Relaxed point defects in V4Si2C (Pbam)

Each is one defect in a periodic cell, named by the atoms that it adds and removes. Nearby atoms may have rearranged, and its site needn't be the most stable one. Unless it was free, the lattice is the bulk crystal's, which may come from another functional.

Cu in place of one V atom (C12CuSi24V47), relaxed in r2SCAN:
84
Lattice="6.483 0 8.8236 -6.483 0 8.8236 -6.483 -8.9653 0" pbc="T T T"
V -4.146 -6.25 1.479
C -3.241 -4.475 1.468
V -2.329 -2.686 1.471
C -0.019 0.001 1.523
V -5.315 -8.248 2.925
Si -6.069 -5.687 2.936
V -2.074 -5.2 2.938
V -4.413 -3.77 2.939
Si -0.41 -3.282 2.938
V -1.183 -0.738 2.975
V -7.391 -7.178 4.409
V -4.151 -6.274 4.416
C -3.24 -4.481 4.41
V -2.326 -2.679 4.413
V 0.911 -1.795 4.409
C 0.004 -0.001 4.42
V -5.308 -8.246 5.889
Si -9.312 -7.765 5.885
Si -2.817 -7.765 5.883
Si -6.069 -5.685 5.884
V -2.069 -5.194 5.879
V -4.408 -3.769 5.879
Si -0.412 -3.282 5.89
Si -3.66 -1.197 5.889
Si 2.821 -1.203 5.884
V -1.169 -0.722 5.893
V -2.328 -2.693 7.348
C -6.481 -8.964 7.354
V -7.397 -7.175 7.356
V -0.892 -7.193 7.368
V -4.149 -6.278 7.352
C -3.24 -4.484 7.35
V -5.575 -1.769 7.37
V 0.92 -1.787 7.359
Cu -11.708 -8.321 8.825
V -5.309 -8.248 8.825
Si -9.321 -7.76 8.825
Si -2.816 -7.754 8.825
Si -6.065 -5.688 8.825
Si 0.416 -5.636 8.825
V -8.539 -5.187 8.825
V -2.08 -5.183 8.825
V -4.4 -3.782 8.825
V 2.072 -3.738 8.825
Si -6.893 -3.274 8.825
Si -0.419 -3.272 8.825
Si -3.624 -1.223 8.825
Si 2.843 -1.181 8.825
V -1.198 -0.688 8.825
V 5.358 -0.682 8.825
C -6.481 -8.964 10.295
V -7.397 -7.175 10.293
V -0.892 -7.192 10.282
V -4.148 -6.278 10.297
C -3.24 -4.484 10.299
V -2.328 -2.693 10.301
V -5.576 -1.77 10.279
V 0.92 -1.787 10.29
V -5.308 -8.246 11.761
Si -9.312 -7.765 11.764
Si -2.817 -7.765 11.766
Si -6.069 -5.685 11.766
V -2.069 -5.194 11.771
V -4.408 -3.769 11.77
Si -0.412 -3.282 11.759
Si -3.66 -1.197 11.76
Si 2.821 -1.203 11.765
V -1.169 -0.722 11.756
V -7.392 -7.178 13.241
V -4.151 -6.274 13.233
C -3.24 -4.481 13.24
V -2.326 -2.678 13.237
V 0.911 -1.795 13.241
C 0.004 -0.001 13.23
V -5.315 -8.248 14.724
Si -6.069 -5.687 14.714
V -2.074 -5.199 14.712
V -4.414 -3.77 14.711
Si -0.41 -3.282 14.712
V -1.183 -0.737 14.675
C -0.018 0.001 16.126
V -4.146 -6.25 16.17
C -3.24 -4.475 16.181
V -2.329 -2.686 16.178

Cu in place of one Si atom (C12CuSi23V48), relaxed in r2SCAN:
84
Lattice="6.483 0 8.8236 -6.483 0 8.8236 -6.483 -8.9653 0" pbc="T T T"
C -6.486 -8.961 1.467
V -4.083 -6.273 1.455
C -3.233 -4.464 1.472
V -2.318 -2.68 1.473
Si -6.069 -5.688 2.848
V -5.312 -8.234 2.926
V -2.069 -5.191 2.943
V -4.41 -3.764 2.94
Si -0.412 -3.28 2.947
V -1.172 -0.716 2.939
C -6.479 -8.96 4.403
V -7.384 -7.164 4.392
V -4.165 -6.271 4.394
C -3.245 -4.482 4.411
V -2.329 -2.69 4.415
V 0.906 -1.791 4.412
V -5.315 -8.25 5.876
Si -9.299 -7.767 5.87
Si -2.838 -7.763 5.872
Si -6.07 -5.682 5.873
V -2.077 -5.206 5.876
V -4.41 -3.769 5.883
Si -0.414 -3.286 5.891
Si -3.657 -1.2 5.886
Si 2.821 -1.205 5.882
V -1.17 -0.715 5.876
V -7.396 -7.173 7.347
V -4.157 -6.278 7.347
C -0.006 0.001 7.349
V -0.957 -7.202 7.374
C -3.242 -4.485 7.351
V -2.324 -2.692 7.357
V -5.577 -1.785 7.352
V 0.901 -1.792 7.357
V -11.791 -8.25 8.824
V -5.324 -8.251 8.824
Si -9.293 -7.789 8.824
Si -2.859 -7.771 8.824
Si -6.069 -5.686 8.824
Cu 0.42 -5.641 8.824
V -8.548 -5.192 8.824
V -2.109 -5.223 8.824
V -4.411 -3.767 8.824
V 2.102 -3.741 8.824
Si -6.895 -3.277 8.824
Si -0.394 -3.349 8.824
Si -3.66 -1.205 8.824
Si 2.821 -1.201 8.824
V -1.166 -0.732 8.824
V 5.306 -0.717 8.824
V -7.396 -7.173 10.3
V -0.957 -7.202 10.274
V -4.157 -6.278 10.3
C -3.242 -4.485 10.296
V -2.324 -2.692 10.29
V -5.577 -1.785 10.295
V 0.901 -1.792 10.29
C -0.006 0.001 10.298
V -5.315 -8.25 11.771
Si -9.299 -7.767 11.777
Si -2.838 -7.763 11.775
Si -6.07 -5.682 11.774
V -2.077 -5.206 11.771
V -4.41 -3.769 11.764
Si -0.414 -3.286 11.757
Si -3.657 -1.2 11.762
Si 2.821 -1.205 11.766
V -1.17 -0.715 11.771
C -6.479 -8.96 13.244
C -3.245 -4.482 13.237
V -2.329 -2.69 13.232
V 0.906 -1.791 13.236
V -7.384 -7.164 13.255
V -4.165 -6.271 13.253
V -5.312 -8.234 14.721
V -2.069 -5.191 14.705
V -4.41 -3.764 14.708
Si -0.412 -3.28 14.701
V -1.172 -0.716 14.708
Si -6.069 -5.688 14.8
C -6.486 -8.961 16.181
V -4.083 -6.273 16.192
C -3.233 -4.464 16.175
V -2.318 -2.68 16.174

Cu in place of one C atom (C11CuSi24V48), relaxed in r2SCAN:
84
Lattice="6.483 0 8.8236 -6.483 0 8.8236 -6.483 -8.9653 0" pbc="T T T"
Cu -5.557 -8.882 1.472
V -4.19 -6.277 1.472
C -3.242 -4.478 1.472
V -2.274 -2.694 1.472
V -2.081 -5.192 2.946
V -4.414 -3.759 2.94
Si -6.071 -5.666 2.954
Si -0.443 -3.339 3.037
V -1.147 -0.71 2.976
V -5.195 -8.06 3.461
V -7.438 -7.186 4.436
V -4.107 -6.217 4.448
C -3.227 -4.429 4.415
V -2.327 -2.661 4.425
V 0.883 -1.774 4.435
C -0.075 -0.022 4.53
Si -9.346 -7.778 5.897
Si -2.863 -7.778 5.87
Si -6.07 -5.685 5.904
V -2.073 -5.19 5.878
V -4.422 -3.758 5.893
Si -0.424 -3.274 5.908
Si -3.678 -1.195 5.891
Si 2.805 -1.195 5.876
V -1.207 -0.709 5.943
V -5.335 -8.263 6.001
V -0.955 -7.186 7.331
V -5.6 -1.774 7.333
V -7.41 -7.169 7.351
V -4.145 -6.285 7.363
C -3.246 -4.488 7.358
V -2.344 -2.7 7.369
V 0.906 -1.791 7.377
C -0.043 -0.014 7.426
V -11.678 -8.059 8.306
Si -6.926 -3.34 8.73
V -5.319 -8.253 8.848
Si -2.816 -7.781 8.85
Si -9.295 -7.73 8.82
Si -6.076 -5.703 8.833
Si 0.412 -5.666 8.813
V -8.564 -5.192 8.822
V -2.07 -5.216 8.829
V -4.43 -3.785 8.834
V 2.069 -3.76 8.827
Si -0.428 -3.286 8.831
Si -3.716 -1.193 8.83
Si 2.841 -1.201 8.841
V -1.207 -0.727 8.848
V 5.336 -0.71 8.792
V -7.416 -7.167 10.295
V -0.887 -7.172 10.295
V -4.153 -6.294 10.295
C -3.241 -4.504 10.295
V -2.361 -2.696 10.295
V -5.601 -2.135 10.295
V 0.897 -1.791 10.295
C -0.026 0 10.295
V -5.319 -8.253 11.742
Si -2.816 -7.781 11.741
Si 2.842 -1.201 11.749
V -1.207 -0.727 11.743
Si -9.294 -7.73 11.771
Si -6.076 -5.703 11.757
V -2.07 -5.216 11.762
V -4.43 -3.785 11.757
Si -0.428 -3.286 11.76
Si -3.716 -1.193 11.76
V -7.41 -7.168 13.24
V -4.145 -6.285 13.227
C -3.246 -4.488 13.233
V -2.344 -2.7 13.222
V 0.907 -1.791 13.213
C -0.042 -0.014 13.165
V -5.334 -8.263 14.59
V -1.207 -0.708 14.647
Si -6.07 -5.685 14.686
V -2.073 -5.19 14.712
V -4.422 -3.758 14.697
Si -0.424 -3.274 14.683
V -4.107 -6.217 16.143
C -0.075 -0.022 16.061
C -3.227 -4.429 16.176
V -2.327 -2.661 16.166
